Relaxed structures from a DFT study of a Si dangling bond (backed by three O) near the interface of SiO2 on the polar faces of 4H-SiC

They can include metastable forms and reference structures, such as a clean host or a free molecule. Learned potentials proposed many of the starting structures, and made any amorphous part.

A reaction's end (C91ClH9O64Si120), relaxed in r2SCAN:
285
Lattice="11.0972 0 0 -0.4268 11.089 0 -0.8096 0.6209 25.9901" pbc="T T T"
C 4.061 4.634 0.505
C 4.934 1.634 0.642
C 3.171 7.623 0.624
C 7.961 1.043 0.731
C 0.97 5.301 0.722
C 6.156 6.864 0.696
C 8.28 9.025 0.702
C 10.852 0.111 0.757
C 1.886 2.382 0.753
C 10.014 3.051 0.778
C 7.032 3.891 0.772
C 9.182 6.067 0.806
C 0.184 8.289 0.797
C 5.303 9.815 0.776
C 2.318 10.562 0.755
Si 3.626 2.896 1.23
Si 2.752 5.851 1.167
Si 6.596 2.175 1.344
Si 5.738 5.129 1.292
Si 7.855 7.322 1.349
Si 4.877 8.087 1.33
Si 1.895 8.82 1.339
Si 7.034 10.322 1.262
Si 1.459 0.662 1.375
Si 0.605 3.578 1.377
Si 8.738 4.317 1.383
Si -0.226 6.585 1.429
Si 9.985 9.499 1.373
Si 4.034 11.043 1.357
Si 9.634 1.365 1.488
C 2.75 5.843 3.121
C 6.594 2.152 3.231
C 3.62 2.898 3.158
C 5.728 5.112 3.191
C 7.875 7.318 3.23
C 4.877 8.072 3.212
C 1.905 8.805 3.227
C 7.034 10.312 3.185
C 4.035 11.036 3.236
C 1.468 0.668 3.255
C 9.602 1.388 3.324
C 0.619 3.609 3.256
C 8.735 4.356 3.256
C -0.222 6.572 3.282
C 10.001 9.521 3.254
Si 5.309 3.386 3.838
Si 2.34 4.125 3.817
Si 4.448 6.341 3.82
Si 1.496 7.072 3.846
Si 6.591 8.572 3.832
Si 6.171 0.429 3.856
Si 3.185 1.178 3.852
Si 0.21 1.895 3.915
Si 8.298 2.632 3.885
Si 10.445 4.843 3.886
Si 7.438 5.594 3.851
Si 9.581 7.804 3.884
Si 3.606 9.307 3.861
Si 0.619 10.027 3.876
Si 8.726 10.751 3.893
C 6.17 0.418 5.749
C 5.312 3.381 5.74
C 2.343 4.125 5.729
C 7.441 5.596 5.742
C 4.453 6.343 5.724
C 1.493 7.073 5.743
C 6.589 8.566 5.732
C 3.184 1.173 5.755
C 0.2 1.898 5.79
C 8.296 2.632 5.765
C 10.442 4.85 5.765
C 9.584 7.807 5.766
C 3.607 9.304 5.756
C 0.621 10.03 5.77
C 8.723 10.755 5.774
Si 1.481 0.669 6.4
Si 9.578 1.396 6.383
Si 6.585 2.139 6.375
Si 3.612 2.893 6.384
Si 0.639 3.629 6.379
Si 8.727 4.362 6.371
Si 5.729 5.112 6.359
Si 2.762 5.844 6.38
Si -0.217 6.578 6.369
Si 7.864 7.328 6.361
Si 4.884 8.067 6.369
Si 1.907 8.798 6.387
Si 10.009 9.532 6.396
Si 7.015 10.278 6.393
Si 4.037 11.027 6.388
C 8.73 4.36 8.248
C 5.726 5.114 8.244
C -0.213 6.583 8.245
C 7.861 7.334 8.237
C 1.479 0.673 8.289
C 9.576 1.394 8.256
C 6.58 2.13 8.259
C 3.613 2.889 8.284
C 0.644 3.631 8.257
C 2.759 5.844 8.278
C 4.886 8.066 8.265
C 1.907 8.799 8.277
C 10.01 9.538 8.28
C 7.013 10.282 8.285
C 4.035 11.023 8.285
Si 6.991 3.861 8.84
Si 9.162 6.117 8.829
Si 7.873 0.92 8.916
Si 4.882 1.655 8.94
Si 1.909 2.404 8.924
Si 10.038 3.11 8.851
Si 4.033 4.611 8.921
Si 1.053 5.349 8.912
Si 6.163 6.833 8.892
Si 3.189 7.567 8.918
Si 0.197 8.303 8.9
Si 8.294 9.049 8.904
Si 5.308 9.786 8.924
Si 2.331 10.525 8.915
Si -0.665 11.269 8.907
C 10.049 3.099 10.713
C 6.983 3.852 10.692
C 9.161 6.123 10.678
C 7.875 0.925 10.826
C 1.907 2.414 10.83
C 4.037 4.613 10.83
C 1.052 5.347 10.823
C 6.165 6.831 10.79
C 3.193 7.569 10.826
C 0.191 8.298 10.79
C 8.292 9.049 10.799
C 5.307 9.785 10.83
C 2.326 10.526 10.802
C -0.67 11.278 10.797
C 4.878 1.654 10.87
Si 8.73 4.358 11.109
Si 1.471 0.679 11.409
Si 5.77 5.095 11.401
Si -0.258 6.565 11.402
Si 7.88 7.302 11.396
Si 1.894 8.801 11.419
Si 10.01 9.546 11.396
Si 7.017 10.283 11.449
Si 9.584 1.429 11.453
Si 6.604 2.167 11.456
Si 3.599 2.905 11.506
Si 0.603 3.627 11.459
Si 2.765 5.847 11.467
Si 4.901 8.06 11.474
Si 4.02 11 11.482
C 8.736 4.343 12.833
C 1.474 0.682 13.263
C 5.814 5.082 13.285
C -0.285 6.537 13.305
C 7.899 7.274 13.293
C 1.873 8.798 13.29
C 10.012 9.562 13.263
C 7.016 10.284 13.341
C 9.58 1.456 13.428
C 6.618 2.179 13.388
C 0.563 3.631 13.411
C 2.784 5.862 13.379
C 4.919 8.054 13.422
C 4.016 10.982 13.403
C 3.581 2.925 13.472
Si 7.635 5.441 13.811
Si 8.353 2.882 13.889
Si 10.194 4.797 13.86
Si 1.419 7.078 13.909
Si 9.596 7.819 13.851
Si 0.613 10.047 13.879
Si 8.728 10.783 13.934
Si 6.162 0.434 13.978
Si 3.16 1.15 13.965
Si 0.22 1.88 13.985
Si 5.348 3.412 13.976
Si 4.557 6.298 13.951
Si 6.664 8.531 13.98
Si 3.55 9.217 14.032
Si 2.24 4.198 14.06
C 8.719 4.41 15.158
H 1.257 7.156 15.357
O 9.549 7.955 15.481
O 0.659 10.216 15.523
O 6.025 0.469 15.593
O 2.949 1.032 15.597
O 0.415 1.67 15.644
O 5.518 3.611 15.612
O 4.806 6.147 15.585
O 7.004 8.568 15.612
O 3.297 8.935 15.64
O 8.741 10.531 15.567
O 1.97 4.483 15.677
Si 8.504 9.02 16.14
Si 1.514 0.552 16.203
H 8.702 4.447 16.244
Si 5.17 4.884 16.551
H 10.388 1.694 17.081
Si 2.389 5.115 17.124
O 2.466 6.733 17.119
Si 3.068 8.248 17.107
Si 6.23 0.751 17.16
O 7.43 1.825 17.309
O 3.86 4.521 17.416
O 6.241 5.229 17.718
O 8.817 8.961 17.701
O 4.896 1.382 17.841
O 4.541 8.253 17.75
O 6.177 10.404 17.819
O 1.171 11.513 17.798
O 9.992 1.458 17.932
O 2.043 9.087 18.041
Si 8.612 2.14 18.366
O 1.495 4.562 18.36
O 8.799 3.76 18.477
Si 5.617 9.094 18.6
O 8.964 6.471 18.684
Si 8.413 7.984 18.919
Si 1.448 10.335 18.895
O 6.806 8.063 18.975
Si 4.536 2.115 19.25
O 2.984 2.569 19.295
Si 5.939 4.926 19.308
O 5.472 3.41 19.483
Si 8.767 5.054 19.453
O 0.05 10.002 19.631
Si 1.863 3.651 19.671
O 8.149 1.465 19.766
O 4.933 9.605 19.945
O 2.502 10.738 20.044
O 7.3 5.126 20.138
O 0.508 2.935 20.207
Cl 4.621 6.219 20.15
O 9.043 8.571 20.275
O 4.893 1.097 20.433
O 9.864 4.867 20.615
Si 10.085 9.687 20.802
Si 3.99 10.631 20.753
O 2.372 4.568 20.932
H 2.76 8.149 21.043
Si 8.663 1.166 21.265
Si -0.519 3.579 21.298
O 9.249 10.985 21.29
O 3.032 8.863 21.631
O 9.496 2.481 21.729
O 1.052 6.674 21.765
O -0.233 9.019 22.06
O 7.372 0.944 22.224
Si 1.616 5.207 22.21
H 3.656 8.489 22.271
O 4.599 10.61 22.28
O 0.367 4.193 22.534
Si 0.192 7.639 22.755
Si 5.651 11.535 23.08
O 9.963 6.795 23.196
O 2.511 5.502 23.529
O 5.224 1.581 23.823
O 8.823 4.465 24.099
O 1.131 7.917 24.053
O 4.115 3.705 24.225
O 3.926 8.18 24.249
O 9.76 2.031 24.315
O 5.07 5.999 24.306
O 6.66 8.268 24.27
O 2.39 10.119 24.346
O 8.73 10.36 24.333
O 6.197 10.702 24.348
O 0.005 11.247 24.326
O 2.627 1.588 24.363
Si 9.584 5.88 24.467
Si 3.675 5.175 24.614
Si 4.082 2.207 24.745
Si 5.32 7.517 24.824
Si 2.427 8.564 24.772
Si 7.326 9.678 24.841
Si 1.502 11.327 24.903
Si 9.637 11.626 24.882
Si 8.795 3.124 25.041
O 7.439 2.153 25.325
O -0.1 5.668 25.282
O 8.541 6.773 25.346
H 0.994 3.013 25.648
H 6.253 4.497 25.667
H -0.647 8.865 25.692
H 4.461 10.448 25.674

A reaction's end (C91ClH9O64Si120), relaxed in r2SCAN:
285
Lattice="11.0972 0 0 -0.4268 11.089 0 -0.8096 0.6209 25.9901" pbc="T T T"
C 4.058 4.626 0.511
C 4.927 1.627 0.647
C 3.165 7.623 0.621
C 7.954 1.038 0.731
C 0.965 5.298 0.72
C 6.151 6.859 0.695
C 8.269 9.023 0.696
C 10.844 0.109 0.755
C 1.88 2.38 0.755
C 10.007 3.048 0.777
C 7.027 3.887 0.774
C 9.176 6.065 0.813
C 0.177 8.286 0.796
C 5.297 9.812 0.778
C 2.311 10.558 0.752
Si 3.621 2.891 1.234
Si 2.748 5.849 1.164
Si 6.59 2.171 1.345
Si 5.734 5.127 1.294
Si 7.846 7.319 1.348
Si 4.872 8.082 1.328
Si 1.89 8.816 1.336
Si 7.027 10.318 1.264
Si 1.452 0.659 1.373
Si 0.599 3.576 1.376
Si 8.732 4.314 1.386
Si -0.231 6.583 1.43
Si 9.977 9.497 1.369
Si 4.027 11.038 1.359
Si 9.627 1.362 1.487
C 2.746 5.841 3.12
C 6.59 2.15 3.232
C 3.615 2.896 3.161
C 5.725 5.11 3.193
C 7.87 7.318 3.23
C 4.873 8.07 3.212
C 1.9 8.804 3.226
C 7.029 10.31 3.186
C 4.03 11.034 3.238
C 1.463 0.667 3.254
C 9.597 1.387 3.324
C 0.614 3.608 3.256
C 8.731 4.355 3.259
C -0.226 6.571 3.284
C 9.995 9.52 3.252
Si 5.306 3.385 3.84
Si 2.336 4.124 3.817
Si 4.444 6.34 3.82
Si 1.493 7.071 3.846
Si 6.587 8.57 3.833
Si 6.167 0.428 3.857
Si 3.18 1.177 3.853
Si 0.205 1.895 3.915
Si 8.294 2.631 3.886
Si 10.441 4.843 3.887
Si 7.434 5.593 3.852
Si 9.577 7.804 3.883
Si 3.602 9.305 3.861
Si 0.614 10.025 3.875
Si 8.722 10.75 3.892
C 5.31 3.382 5.742
C 2.34 4.126 5.73
C 7.439 5.597 5.744
C 4.451 6.344 5.725
C 1.49 7.074 5.743
C 6.587 8.567 5.733
C 6.167 0.418 5.751
C 3.181 1.174 5.757
C 0.197 1.899 5.79
C 8.294 2.633 5.767
C 10.44 4.85 5.766
C 9.581 7.808 5.767
C 3.604 9.305 5.756
C 0.618 10.031 5.77
C 8.721 10.756 5.774
Si 1.478 0.67 6.401
Si 9.576 1.397 6.385
Si 6.583 2.139 6.377
Si 3.61 2.894 6.385
Si 0.637 3.63 6.379
Si 8.725 4.363 6.372
Si 5.727 5.112 6.36
Si 2.76 5.845 6.38
Si -0.219 6.58 6.37
Si 7.862 7.329 6.362
Si 4.882 8.068 6.369
Si 1.904 8.799 6.387
Si 10.007 9.534 6.396
Si 7.012 10.28 6.394
Si 4.034 11.028 6.388
C 8.729 4.363 8.25
C 5.725 5.116 8.245
C -0.214 6.586 8.246
C 7.86 7.337 8.239
C 1.477 0.676 8.291
C 9.575 1.397 8.258
C 6.58 2.132 8.261
C 3.612 2.891 8.285
C 0.642 3.633 8.259
C 2.758 5.846 8.28
C 4.885 8.069 8.266
C 1.905 8.802 8.278
C 10.009 9.541 8.281
C 7.013 10.285 8.286
C 4.033 11.026 8.286
Si 6.991 3.864 8.842
Si 9.161 6.12 8.83
Si 7.872 0.923 8.918
Si 4.881 1.658 8.941
Si 1.909 2.407 8.926
Si 10.037 3.112 8.854
Si 4.032 4.614 8.921
Si 1.052 5.352 8.912
Si 6.163 6.836 8.892
Si 3.187 7.571 8.918
Si 0.196 8.306 8.901
Si 8.295 9.052 8.905
Si 5.307 9.789 8.923
Si 2.33 10.528 8.915
Si -0.666 11.272 8.909
C 10.05 3.103 10.716
C 6.983 3.857 10.695
C 9.161 6.127 10.68
C 7.876 0.93 10.83
C 1.908 2.418 10.834
C 4.038 4.618 10.831
C 1.052 5.351 10.823
C 6.166 6.836 10.79
C 3.192 7.575 10.825
C 0.191 8.303 10.791
C 8.294 9.053 10.801
C 5.309 9.791 10.829
C 2.326 10.532 10.803
C -0.669 11.283 10.801
C 4.879 1.659 10.872
Si 8.731 4.363 11.112
Si 1.472 0.683 11.413
Si 5.77 5.101 11.402
Si -0.257 6.569 11.403
Si 7.881 7.307 11.397
Si 1.894 8.807 11.42
Si 10.013 9.551 11.401
Si 7.019 10.287 11.448
Si 9.586 1.434 11.458
Si 6.604 2.173 11.459
Si 3.601 2.911 11.509
Si 0.603 3.63 11.462
Si 2.764 5.852 11.463
Si 4.902 8.066 11.47
Si 4.021 11.006 11.481
C 8.738 4.348 12.837
C 1.477 0.687 13.27
C 5.815 5.091 13.286
C -0.283 6.542 13.307
C 7.902 7.28 13.294
C 1.875 8.806 13.292
C 10.016 9.568 13.27
C 7.02 10.29 13.339
C 9.585 1.462 13.437
C 6.619 2.187 13.393
C 0.564 3.636 13.416
C 2.783 5.869 13.373
C 4.922 8.062 13.416
C 4.019 10.99 13.4
C 3.583 2.933 13.479
Si 7.638 5.449 13.813
Si 8.356 2.888 13.894
Si 10.196 4.803 13.863
Si 4.554 6.308 13.943
Si 1.421 7.085 13.906
Si 9.598 7.825 13.854
Si 0.617 10.056 13.891
Si 8.73 10.787 13.939
Si 6.166 0.438 13.971
Si 3.164 1.156 13.968
Si 0.227 1.884 13.997
Si 5.351 3.424 13.982
Si 6.666 8.537 13.979
Si 3.554 9.225 14.024
Si 2.241 4.208 14.057
C 8.722 4.417 15.162
H 1.266 7.163 15.355
O 9.55 7.956 15.484
O 0.669 10.225 15.538
O 6.038 0.456 15.586
O 2.962 1.034 15.599
O 5.53 3.641 15.618
O 4.78 6.167 15.58
O 7.002 8.575 15.611
O 3.306 8.939 15.631
O 8.741 10.532 15.571
O 0.435 1.675 15.657
O 1.962 4.511 15.673
Si 8.504 9.019 16.144
Si 1.534 0.558 16.227
H 8.705 4.457 16.249
Si 5.168 4.916 16.551
Si 6.212 0.775 17.147
H 10.381 1.729 17.061
Si 2.383 5.131 17.12
Si 3.092 8.273 17.104
O 2.439 6.763 17.152
O 7.425 1.829 17.309
O 3.852 4.538 17.405
O 6.218 5.298 17.723
O 4.57 8.238 17.725
O 8.803 8.964 17.703
O 1.654 0.44 17.825
O 4.868 1.464 17.758
O 9.994 1.49 17.915
O 6.107 10.445 17.864
O 2.107 9.154 18.038
Si 8.605 2.135 18.373
O 1.488 4.577 18.355
O 8.751 3.753 18.523
H 0.931 7.189 18.521
Si 5.597 9.098 18.614
O 8.849 6.454 18.673
Si 8.411 7.992 18.932
Si 1.455 10.343 18.94
O 6.8 8.11 19.013
Si 4.51 2.201 19.158
O 0.323 7.336 19.248
O 2.942 2.567 19.277
Si 5.897 5.007 19.314
O 5.417 3.487 19.445
Si 8.711 5.061 19.48
O 0.024 10.144 19.646
Si 1.823 3.653 19.666
O 8.154 1.41 19.752
O 4.848 9.573 19.95
H 0.703 6.871 20.002
Cl 4.562 6.275 20.147
O 0.457 2.952 20.188
O 7.246 5.139 20.175
O 2.486 10.649 20.176
O 4.931 1.163 20.312
O 9.027 8.599 20.282
O 9.813 4.877 20.644
Si 4.038 10.751 20.669
Si 10.089 9.695 20.801
O 2.345 4.544 20.938
Si 8.637 1.134 21.267
Si -0.568 3.575 21.299
O 9.236 10.97 21.344
O 9.445 2.473 21.72
O 1.044 6.63 21.806
O -0.196 9.002 22.03
O 7.311 0.902 22.186
Si 1.602 5.16 22.239
O 4.497 10.631 22.22
O 0.338 4.158 22.537
Si 0.189 7.631 22.763
Si 5.598 11.492 23.058
O 9.949 6.809 23.207
O 2.486 5.436 23.561
O 5.195 1.535 23.828
O 1.143 7.916 24.044
O 8.815 4.465 24.098
O 4.153 3.692 24.239
O 9.752 2.032 24.311
O 5.057 5.993 24.305
O 3.932 8.191 24.264
O 6.673 8.236 24.276
O 2.379 10.122 24.331
O 8.703 10.371 24.331
O 6.153 10.639 24.302
O -0.008 11.24 24.326
O 2.607 1.597 24.37
Si 9.575 5.879 24.471
Si 3.679 5.155 24.625
Si 4.073 2.194 24.753
Si 5.311 7.512 24.816
Si 2.438 8.567 24.764
Si 7.311 9.662 24.831
Si 1.49 11.325 24.9
Si 9.623 11.626 24.88
Si 8.786 3.122 25.039
O 7.432 2.142 25.321
O -0.105 5.666 25.28
O 8.538 6.768 25.354
H 0.991 3.012 25.65
H 6.249 4.495 25.669
H -0.652 8.86 25.691
H 4.455 10.445 25.676

A reaction's end (C91ClH9O64Si120), relaxed in r2SCAN:
285
Lattice="11.0972 0 0 -0.4268 11.089 0 -0.8096 0.6209 25.9901" pbc="T T T"
C 4.05 4.632 0.517
C 3.165 7.621 0.626
C 7.955 1.035 0.727
C 4.919 1.627 0.656
C 0.973 5.3 0.734
C 6.15 6.853 0.698
C 8.27 9.017 0.693
C 10.843 0.103 0.755
C 1.878 2.376 0.756
C 10.009 3.042 0.778
C 7.025 3.881 0.773
C 9.181 6.059 0.809
C 0.178 8.281 0.799
C 5.298 9.81 0.777
C 2.309 10.552 0.757
Si 3.615 2.89 1.24
Si 2.748 5.853 1.181
Si 6.588 2.165 1.343
Si 5.732 5.121 1.296
Si 7.85 7.313 1.347
Si 4.871 8.081 1.33
Si 1.888 8.812 1.341
Si 7.028 10.315 1.261
Si 1.451 0.654 1.374
Si 0.599 3.574 1.379
Si 8.734 4.308 1.381
Si -0.23 6.58 1.435
Si 9.977 9.492 1.37
Si 4.025 11.034 1.362
Si 9.627 1.357 1.487
C 2.747 5.841 3.129
C 6.589 2.146 3.23
C 3.613 2.894 3.163
C 5.724 5.106 3.193
C 7.871 7.313 3.228
C 4.873 8.067 3.213
C 1.899 8.8 3.229
C 7.029 10.307 3.183
C 4.028 11.03 3.239
C 1.462 0.664 3.254
C 9.597 1.383 3.323
C 0.614 3.605 3.257
C 8.731 4.351 3.255
C -0.226 6.568 3.287
C 9.994 9.516 3.252
Si 5.305 3.381 3.839
Si 2.334 4.122 3.82
Si 7.434 5.589 3.85
Si 4.445 6.337 3.823
Si 6.587 8.567 3.831
Si 6.166 0.424 3.855
Si 3.178 1.173 3.853
Si 0.204 1.891 3.915
Si 8.294 2.628 3.883
Si 10.44 4.84 3.887
Si 1.491 7.069 3.851
Si 9.577 7.8 3.884
Si 3.601 9.302 3.862
Si 0.613 10.022 3.875
Si 8.721 10.747 3.892
C 6.166 0.415 5.748
C 5.309 3.378 5.739
C 2.338 4.124 5.731
C 7.438 5.593 5.741
C 4.45 6.341 5.726
C 1.489 7.072 5.745
C 6.586 8.563 5.731
C 3.179 1.17 5.755
C 0.196 1.895 5.789
C 8.293 2.63 5.764
C 10.438 4.847 5.765
C 9.58 7.805 5.766
C 3.603 9.301 5.756
C 0.617 10.028 5.77
C 8.72 10.753 5.773
Si 1.477 0.667 6.4
Si 9.575 1.394 6.382
Si 6.582 2.136 6.374
Si 3.608 2.891 6.383
Si 0.635 3.627 6.378
Si 8.724 4.359 6.37
Si 5.726 5.109 6.358
Si 2.758 5.843 6.38
Si -0.221 6.577 6.369
Si 7.861 7.326 6.36
Si 4.881 8.065 6.368
Si 1.903 8.797 6.387
Si 10.006 9.53 6.395
Si 7.011 10.276 6.391
Si 4.033 11.024 6.386
C 8.728 4.36 8.246
C 5.723 5.113 8.241
C -0.216 6.584 8.245
C 7.859 7.334 8.235
C 1.476 0.672 8.289
C 9.574 1.394 8.254
C 6.578 2.129 8.256
C 3.61 2.888 8.282
C 0.641 3.63 8.256
C 2.756 5.844 8.278
C 4.883 8.066 8.263
C 1.904 8.799 8.277
C 10.008 9.537 8.279
C 7.011 10.281 8.282
C 4.031 11.023 8.283
Si 10.036 3.109 8.85
Si 6.99 3.861 8.836
Si 9.159 6.117 8.828
Si 7.871 0.92 8.913
Si 4.879 1.655 8.937
Si 1.906 2.404 8.924
Si 4.03 4.611 8.916
Si 1.049 5.349 8.911
Si 6.161 6.834 8.888
Si 3.185 7.569 8.916
Si 0.194 8.303 8.901
Si 8.293 9.048 8.902
Si 5.306 9.787 8.919
Si 2.328 10.526 8.915
Si -0.667 11.269 8.907
C 10.048 3.101 10.711
C 6.982 3.853 10.686
C 9.159 6.125 10.677
C 7.876 0.927 10.822
C 1.904 2.414 10.83
C 4.034 4.614 10.823
C 1.048 5.348 10.82
C 6.163 6.835 10.784
C 3.19 7.572 10.822
C 0.19 8.3 10.791
C 8.293 9.049 10.797
C 5.307 9.789 10.823
C 2.324 10.529 10.803
C -0.671 11.279 10.798
C 4.877 1.656 10.865
Si 8.729 4.36 11.106
Si 1.469 0.68 11.412
Si 6.604 2.168 11.448
Si 5.768 5.098 11.39
Si -0.261 6.566 11.403
Si 7.878 7.304 11.393
Si 1.893 8.804 11.421
Si 10.011 9.548 11.399
Si 7.018 10.284 11.44
Si 9.585 1.432 11.453
Si 3.597 2.907 11.501
Si 0.601 3.627 11.46
Si 2.76 5.848 11.457
Si 4.899 8.066 11.464
Si 4.019 11.003 11.478
C 8.736 4.346 12.829
C 1.474 0.684 13.269
C 5.812 5.087 13.268
C -0.288 6.541 13.306
C 7.898 7.278 13.291
C 1.874 8.803 13.295
C 10.014 9.566 13.268
C 7.019 10.286 13.327
C 9.583 1.462 13.43
C 6.619 2.182 13.378
C 0.562 3.633 13.415
C 2.778 5.865 13.362
C 4.917 8.062 13.407
C 4.018 10.987 13.399
C 3.579 2.928 13.465
Si 7.632 5.444 13.804
Si 8.352 2.886 13.885
Si 10.192 4.8 13.86
Si 4.549 6.305 13.92
Si 1.419 7.08 13.905
Si 9.593 7.823 13.855
Si 0.616 10.052 13.891
Si 8.727 10.789 13.927
Si 6.168 0.435 13.96
Si 3.162 1.154 13.963
Si 0.224 1.881 13.998
Si 5.347 3.417 13.957
Si 6.66 8.536 13.971
Si 3.553 9.223 14.031
Si 2.241 4.205 14.054
C 8.714 4.413 15.154
H 1.263 7.155 15.354
O 4.78 6.166 15.547
O 9.538 7.965 15.486
O 0.67 10.22 15.539
O 6.063 0.445 15.577
O 2.96 1.034 15.595
O 5.525 3.623 15.586
O 6.992 8.585 15.605
O 3.319 8.951 15.646
O 8.736 10.545 15.56
O 0.43 1.667 15.661
O 1.977 4.498 15.67
Si 8.493 9.036 16.131
Si 1.535 0.553 16.225
H 8.691 4.452 16.239
Si 5.183 4.912 16.506
Si 6.233 0.777 17.133
H 10.403 1.727 17.108
Si 2.411 5.135 17.111
O 2.475 6.752 17.105
Si 3.096 8.254 17.11
O 7.45 1.824 17.298
O 3.883 4.535 17.384
O 6.277 5.311 17.615
O 4.885 1.456 17.735
O 4.574 8.233 17.75
O 8.777 9.009 17.697
O 1.662 0.426 17.826
O 6.129 10.445 17.861
O 10.005 1.502 17.961
O 2.102 9.109 18.065
O 1.52 4.59 18.349
Si 8.61 2.172 18.372
O 8.771 3.795 18.465
O 9.038 6.522 18.634
Si 5.619 9.1 18.603
Si 8.431 8.006 18.912
Si 1.498 10.336 18.934
O 6.812 8.083 19.017
Si 4.588 2.236 19.132
Si 5.928 5.052 19.212
O 3.029 2.624 19.303
O 5.548 3.496 19.337
Si 8.769 5.112 19.41
Si 1.902 3.711 19.674
O 0.088 10.033 19.654
O 8.139 1.501 19.773
O 4.74 5.968 19.805
O 7.293 5.324 20.021
O 4.893 9.558 19.965
O 2.541 10.683 20.146
O 0.544 2.99 20.201
H 5.006 6.792 20.219
O 5.014 1.177 20.273
O 9.07 8.591 20.262
O 9.832 4.878 20.598
Si 4.092 10.78 20.647
Si -0.998 9.711 20.806
O 2.42 4.641 20.917
Si 8.658 1.183 21.267
Si -0.513 3.609 21.28
O 9.241 10.999 21.279
O 9.524 2.485 21.719
O 1.054 6.718 21.758
O -0.233 9.051 22.074
O 7.348 0.921 22.21
Si 1.631 5.259 22.188
O 4.528 10.67 22.203
Cl 6.451 3.869 22.41
O 0.38 4.239 22.501
Si 0.193 7.661 22.753
H 6.039 4.889 23.083
Si 5.617 11.517 23.072
O 9.969 6.816 23.205
O 2.502 5.522 23.533
O 5.177 1.504 23.885
O 1.135 7.94 24.047
O 8.889 4.466 24.115
O 9.759 2.016 24.308
O 4.059 3.689 24.252
O 5.057 5.976 24.308
O 3.928 8.168 24.265
O 6.671 8.22 24.276
O 2.401 10.122 24.341
O 8.707 10.356 24.327
O 6.162 10.624 24.291
O -0.009 11.21 24.331
O 2.584 1.588 24.378
Si 9.617 5.89 24.476
Si 3.636 5.167 24.631
Si 4.043 2.189 24.768
Si 5.31 7.507 24.827
Si 2.437 8.564 24.768
Si 7.316 9.65 24.829
Si 1.487 11.31 24.905
Si 9.625 11.612 24.88
Si 8.8 3.117 25.035
O 7.442 2.136 25.319
O -0.067 5.688 25.289
O 8.56 6.768 25.352
H 0.991 3.009 25.651
H 6.247 4.48 25.669
H -0.649 8.854 25.694
H 4.454 10.446 25.674
